Relaxed crystal structures

Sn (I41/a), relaxed in r2SCAN:
{"group": "I4_1/a", "origin": 2, "cell": {"a": 8.046, "c": 7.745}, "sites": [["Sn", "16f", 0.0908, 0.0958, 0.8726]]}

Sn (P43212), relaxed in r2SCAN:
{"group": "P4_32_12", "cell": {"a": 6.843, "c": 7.943}, "sites": [["Sn", "4a", 0.0923, 0.0923, 0], ["Sn", "8b", 0.1746, 0.3684, 0.2653]]}

Sn (Pmma), no spin, relaxed in r2SCAN:
{"group": "Pmma", "cell": {"a": 4.657, "b": 7.063, "c": 7.154}, "sites": [["Sn", "4k", 0.25, 0.2054, 0.1169], ["Sn", "2f", 0.25, 0.5, 0.3872]]}

Sn (I-42d), no spin, relaxed in r2SCAN:
{"group": "I-42d", "cell": {"a": 4.84, "c": 16.266}, "sites": [["Sn", "4a", 0, 0, 0], ["Sn", "8d", 0.3362, 0.25, 0.125]]}

Sn (Cmce), no spin, relaxed in r2SCAN:
{"group": "Cmce", "cell": {"a": 16.229, "b": 8.038, "c": 8.493}, "sites": [["Sn", "16g", 0.0883, 0.1017, 0.8615], ["Sn", "16g", 0.1789, 0.9068, 0.6451]]}

Sn (Cmce), relaxed in r2SCAN:
{"group": "Cmce", "cell": {"a": 8.016, "b": 9.295, "c": 8.059}, "sites": [["Sn", "16g", 0.1789, 0.1334, 0.9112]]}

Sn (R-3m), no spin, relaxed in r2SCAN:
{"group": "R-3m", "cell": {"a": 19.282, "c": 4.597}, "sites": [["Sn", "36i", 0.2491, 0.0502, 0.2458]]}

Sn (Cmce), relaxed in r2SCAN:
{"group": "Cmce", "cell": {"a": 16.228, "b": 8.037, "c": 8.492}, "sites": [["Sn", "16g", 0.0884, 0.1018, 0.8614], ["Sn", "16g", 0.179, 0.9068, 0.645]]}
